Relaxed structures: R-3m NaLuS2(10-14) on Pnma InSbS3(001)

5 cells of NaLuS2(10-14) on 4 of InSbS3(001), with [20-2-1] along [010]; the film is strained by −3.3% and −3.6% in the plane and +1.7% along its normal. The learned potential PET-MAD placed the film on the substrate, for up to three pairs of terminations. DFT then relaxed up to 6 Å on each side of the interface, with the rest of the substrate held and the rest of the film rigid, and the same atoms of each slab alone.

The interface (24 In, 35 Lu, 35 Na, 142 S and 24 Sb atoms), relaxed in r2SCAN+rVV10:
260
Lattice="7.6539 0 0 0 18.6296 0 0 0 51.84" pbc="T T F"
S 2.871 7.647 6.667
S 6.698 7.647 6.667
S 2.871 16.962 6.667
S 6.698 16.962 6.667
Sb 0.962 9.114 7.597
Sb 4.789 9.114 7.597
Sb 0.962 18.428 7.597
Sb 4.789 18.428 7.597
S 0.959 4.524 7.791
S 4.786 4.524 7.791
S 0.959 13.838 7.791
S 4.786 13.838 7.791
In 2.874 5.961 8.679
In 6.701 5.961 8.679
In 2.874 15.276 8.679
In 6.701 15.276 8.679
S 2.869 1.451 9.234
S 6.696 1.451 9.234
S 2.869 10.766 9.234
S 6.696 10.766 9.234
S 0.961 7.773 9.655
S 4.788 7.773 9.655
S 0.961 17.088 9.655
S 4.788 17.088 9.655
In 0.961 3.293 10.013
In 4.788 3.293 10.013
In 0.961 12.608 10.013
In 4.788 12.608 10.013
S 2.876 4.712 10.952
S 6.703 4.712 10.952
S 2.876 14.027 10.952
S 6.703 14.027 10.952
Sb 2.871 0.223 11.419
Sb 6.698 0.223 11.419
Sb 2.871 9.538 11.419
Sb 6.698 9.538 11.419
S 0.957 1.771 12.158
S 4.784 1.771 12.158
S 0.957 11.085 12.158
S 4.784 11.085 12.158
S 0.957 6.428 13.315
S 4.784 6.428 13.315
S 0.957 15.743 13.315
S 4.784 15.743 13.315
Sb 2.87 4.899 14.098
Sb 6.697 4.899 14.098
Sb 2.87 14.214 14.098
Sb 6.697 14.214 14.098
S 2.87 0.031 14.512
S 6.697 0.031 14.512
S 2.87 9.346 14.512
S 6.697 9.346 14.512
In 0.957 7.915 15.468
In 4.784 7.915 15.468
In 0.957 17.23 15.468
In 4.784 17.23 15.468
S 0.957 3.176 15.846
S 4.784 3.176 15.846
S 0.957 12.491 15.846
S 4.784 12.491 15.846
S 2.87 6.138 16.293
S 6.697 6.138 16.293
S 2.87 15.453 16.293
S 6.697 15.453 16.293
In 2.87 1.4 16.671
In 6.697 1.4 16.671
In 2.87 10.715 16.671
In 6.697 10.715 16.671
S 0.957 9.284 17.627
S 4.784 9.284 17.627
S 0.957 18.599 17.627
S 4.784 18.599 17.627
Sb 0.957 4.416 18.042
Sb 4.784 4.416 18.042
Sb 0.957 13.73 18.042
Sb 4.784 13.73 18.042
S 2.87 2.887 18.824
S 6.697 2.887 18.824
S 2.87 12.202 18.824
S 6.697 12.202 18.824
S 2.87 7.544 19.982
S 6.697 7.544 19.982
S 2.87 16.859 19.982
S 6.697 16.859 19.982
Sb 0.957 18.402 20.685
Sb 4.785 18.421 20.742
Sb 0.96 9.061 20.753
Sb 4.784 9.066 20.776
S 0.957 13.924 21.131
S 4.776 13.938 21.122
S 0.962 4.621 21.237
S 4.761 4.612 21.224
In 2.861 15.346 22.087
In 6.697 15.346 22.07
In 2.867 6.032 22.22
In 6.681 6.005 22.178
S 2.883 1.471 22.519
S 6.667 1.492 22.547
S 2.876 10.865 22.468
S 6.679 10.88 22.641
S 4.776 17.142 22.891
S 0.957 17.16 22.869
S 4.775 7.829 22.97
S 0.978 7.862 22.985
In 0.93 3.232 23.424
In 4.796 3.243 23.418
In 0.913 12.7 23.375
In 4.82 12.722 23.361
S 2.863 14.133 24.293
S 6.698 14.203 24.305
S 2.866 4.636 24.4
S 6.689 4.677 24.383
Sb 2.831 0.019 24.536
Sb 2.824 9.556 24.521
Sb 6.7 0.012 24.647
Sb 6.676 9.726 24.948
S 4.754 1.448 25.505
S 0.968 1.512 25.471
S 1.03 11.159 25.461
S 4.694 11.218 25.46
Na 1.002 4.388 27.535
S 6.586 17.458 27.576
Na 0.987 15.543 27.788
S 6.628 6.264 27.905
S 6.647 9.902 27.923
S 6.63 13.681 27.972
Na 0.97 0.681 28.22
Lu 4.882 0.736 28.207
S 6.676 2.567 28.155
Na 0.984 8.05 28.23
Na 0.988 11.841 28.21
Lu 4.87 11.829 28.206
S 3.03 13.703 28.229
Lu 4.893 15.554 28.219
S 3.022 17.438 28.177
S 3.011 2.58 28.303
Lu 4.913 4.394 28.318
S 3.015 6.236 28.262
S 3.02 9.912 28.286
Lu 4.873 8.048 28.376
S 4.838 0.642 30.849
S 4.842 11.828 30.848
S 4.856 15.58 30.811
Lu 2.981 2.526 30.949
S 4.837 4.4 30.909
Na 6.857 6.219 30.89
S 4.849 8.092 30.927
Lu 2.989 13.704 30.929
Na 6.839 13.701 30.875
Lu 2.978 17.43 30.914
Na 6.829 2.53 30.956
Lu 2.952 6.221 30.962
Lu 2.989 9.971 30.962
Na 6.831 9.976 30.973
Na 6.839 17.429 30.951
S 1.151 0.65 31.078
S 1.153 4.376 31.102
S 1.148 8.114 31.089
S 1.161 11.836 31.074
S 1.16 15.562 31.058
S 3.027 2.513 33.643
S 3.027 6.239 33.643
S 3.027 9.965 33.643
S 3.027 13.691 33.643
S 3.027 17.417 33.643
Lu 1.178 0.659 33.766
Na 5.004 0.659 33.766
Lu 1.178 4.385 33.766
Na 5.004 4.385 33.766
Lu 1.178 8.111 33.766
Na 5.004 8.111 33.766
Lu 1.178 11.836 33.766
Na 5.004 11.837 33.766
Lu 1.178 15.562 33.766
Na 5.004 15.562 33.766
S 6.983 2.53 33.891
S 6.983 6.256 33.891
S 6.983 9.982 33.891
S 6.983 13.708 33.891
S 6.983 17.434 33.891
S 1.202 0.65 36.456
S 1.202 4.376 36.456
S 1.202 8.102 36.456
S 1.202 11.828 36.456
S 1.202 15.554 36.456
Na 3.179 2.522 36.579
Lu 7.007 2.522 36.579
Na 3.179 6.248 36.579
Lu 7.007 6.248 36.579
Na 3.179 9.974 36.579
Lu 7.007 9.974 36.579
Na 3.179 13.7 36.579
Lu 7.007 13.7 36.579
Na 3.179 17.425 36.579
Lu 7.007 17.425 36.579
S 5.158 0.668 36.703
S 5.158 4.394 36.703
S 5.158 8.119 36.703
S 5.158 11.845 36.703
S 5.158 15.571 36.703
S 7.032 2.513 39.268
S 7.032 6.239 39.268
S 7.032 9.965 39.268
S 7.032 13.691 39.268
S 7.032 17.417 39.268
Na 1.355 0.659 39.391
Lu 5.183 0.659 39.392
Na 1.355 4.385 39.391
Lu 5.183 4.385 39.392
Na 1.355 8.111 39.391
Lu 5.183 8.111 39.392
Na 1.355 11.837 39.391
Lu 5.183 11.836 39.392
Na 1.355 15.562 39.391
Lu 5.183 15.562 39.392
S 3.334 2.53 39.516
S 3.334 6.256 39.516
S 3.334 9.982 39.516
S 3.334 13.708 39.516
S 3.334 17.434 39.516
S 5.213 0.662 42.088
S 5.213 4.388 42.088
S 5.213 8.114 42.088
S 5.213 11.84 42.088
S 5.213 15.566 42.088
S 1.501 0.662 42.246
Lu 3.382 2.524 42.213
Na 7.168 2.525 42.238
S 1.501 4.388 42.246
Lu 3.382 6.25 42.213
Na 7.168 6.251 42.238
S 1.501 8.114 42.246
Lu 3.382 9.976 42.213
Na 7.168 9.977 42.238
S 1.501 11.839 42.246
Lu 3.382 13.702 42.213
Na 7.168 13.703 42.238
S 1.501 15.565 42.246
Lu 3.382 17.427 42.213
Na 7.168 17.429 42.238
Lu 1.423 0.661 44.833
Lu 1.423 4.387 44.833
Lu 1.423 8.113 44.833
Lu 1.423 11.839 44.833
Lu 1.423 15.565 44.833
S 3.31 2.523 44.899
S 3.31 6.249 44.899
S 3.31 9.975 44.899
S 3.31 13.701 44.899
S 3.31 17.427 44.899
Na 5.361 0.661 45.044
Na 5.361 4.387 45.044
Na 5.361 8.113 45.044
Na 5.361 11.839 45.044
Na 5.361 15.565 45.044
S 7.359 2.523 45.226
S 7.359 6.249 45.226
S 7.359 9.975 45.226
S 7.359 13.701 45.226
S 7.359 17.427 45.226

The strained slab of R-3m NaLuS2(10-14) alone (35 Lu, 35 Na and 70 S atoms), relaxed in r2SCAN+rVV10:
140
Lattice="7.6539 0 0 0 18.6296 0 0 0 30.72" pbc="T T F"
S 6.657 2.518 6.72
S 6.657 6.244 6.721
S 6.657 9.969 6.721
S 6.657 13.696 6.721
S 6.657 17.421 6.72
Na 1.009 0.655 6.86
Na 1.009 4.38 6.858
Na 1.009 8.107 6.862
Na 1.009 11.832 6.858
Na 1.009 15.558 6.858
S 3.066 2.518 7.034
S 3.066 6.244 7.034
S 3.066 9.97 7.034
S 3.066 13.695 7.034
S 3.066 17.421 7.034
Lu 4.938 0.655 7.108
Lu 4.938 4.381 7.108
Lu 4.938 8.107 7.108
Lu 4.939 11.833 7.109
Lu 4.939 15.558 7.108
S 4.864 0.655 9.687
Lu 2.992 2.518 9.729
Na 6.862 2.519 9.686
S 4.864 4.381 9.687
Lu 2.993 6.244 9.729
Na 6.862 6.245 9.681
S 4.863 8.107 9.687
Lu 2.992 9.97 9.729
Na 6.862 9.97 9.687
S 4.863 11.833 9.687
Lu 2.992 13.696 9.729
Na 6.862 13.696 9.688
S 4.863 15.559 9.687
Lu 2.992 17.422 9.729
Na 6.862 17.422 9.684
S 1.172 0.655 9.857
S 1.172 4.381 9.857
S 1.172 8.107 9.857
S 1.172 11.833 9.857
S 1.172 15.559 9.857
S 3.036 2.513 12.426
S 3.036 6.238 12.426
S 3.036 9.964 12.426
S 3.036 13.69 12.426
S 3.036 17.416 12.426
Lu 1.187 0.658 12.55
Na 5.013 0.658 12.549
Lu 1.187 4.384 12.55
Na 5.013 4.384 12.549
Lu 1.187 8.11 12.55
Na 5.013 8.11 12.549
Lu 1.187 11.836 12.55
Na 5.013 11.836 12.549
Lu 1.187 15.562 12.55
Na 5.013 15.562 12.549
S 6.992 2.53 12.674
S 6.992 6.256 12.674
S 6.992 9.982 12.674
S 6.992 13.708 12.674
S 6.992 17.434 12.674
S 1.212 0.649 15.239
S 1.212 4.375 15.239
S 1.212 8.101 15.239
S 1.212 11.827 15.239
S 1.212 15.553 15.239
Na 3.188 2.521 15.362
Lu 7.016 2.521 15.362
Na 3.188 6.247 15.362
Lu 7.016 6.247 15.362
Na 3.188 9.973 15.362
Lu 7.016 9.973 15.362
Na 3.188 13.699 15.362
Lu 7.016 13.699 15.362
Na 3.188 17.425 15.362
Lu 7.016 17.425 15.362
S 5.167 0.667 15.486
S 5.167 4.393 15.486
S 5.167 8.119 15.486
S 5.167 11.845 15.486
S 5.167 15.571 15.486
S 7.041 2.512 18.051
S 7.041 6.238 18.051
S 7.041 9.964 18.051
S 7.041 13.69 18.051
S 7.041 17.416 18.051
Na 1.364 0.658 18.174
Lu 5.192 0.658 18.175
Na 1.364 4.384 18.174
Lu 5.192 4.384 18.175
Na 1.364 8.11 18.174
Lu 5.192 8.11 18.175
Na 1.364 11.836 18.174
Lu 5.192 11.836 18.175
Na 1.364 15.562 18.174
Lu 5.192 15.562 18.175
S 3.343 2.53 18.299
S 3.343 6.256 18.299
S 3.343 9.982 18.299
S 3.343 13.708 18.299
S 3.343 17.434 18.299
S 5.222 0.662 20.871
S 5.222 4.388 20.871
S 5.222 8.114 20.871
S 5.222 11.84 20.871
S 5.222 15.566 20.871
S 1.51 0.661 21.029
Lu 3.391 2.523 20.996
Na 7.177 2.525 21.021
S 1.51 4.387 21.029
Lu 3.391 6.249 20.996
Na 7.177 6.251 21.021
S 1.51 8.113 21.029
Lu 3.391 9.975 20.996
Na 7.177 9.977 21.021
S 1.51 11.839 21.029
Lu 3.391 13.701 20.996
Na 7.177 13.703 21.021
S 1.51 15.565 21.029
Lu 3.391 17.427 20.996
Na 7.177 17.428 21.021
Lu 1.432 0.661 23.616
Lu 1.432 4.387 23.616
Lu 1.432 8.113 23.616
Lu 1.432 11.838 23.616
Lu 1.432 15.564 23.616
S 3.319 2.523 23.682
S 3.319 6.249 23.682
S 3.319 9.975 23.682
S 3.319 13.7 23.682
S 3.319 17.426 23.682
Na 5.37 0.661 23.827
Na 5.37 4.387 23.827
Na 5.37 8.113 23.827
Na 5.37 11.839 23.827
Na 5.37 15.565 23.827
S 7.368 2.523 24.009
S 7.368 6.249 24.009
S 7.368 9.975 24.009
S 7.368 13.7 24.009
S 7.368 17.426 24.009
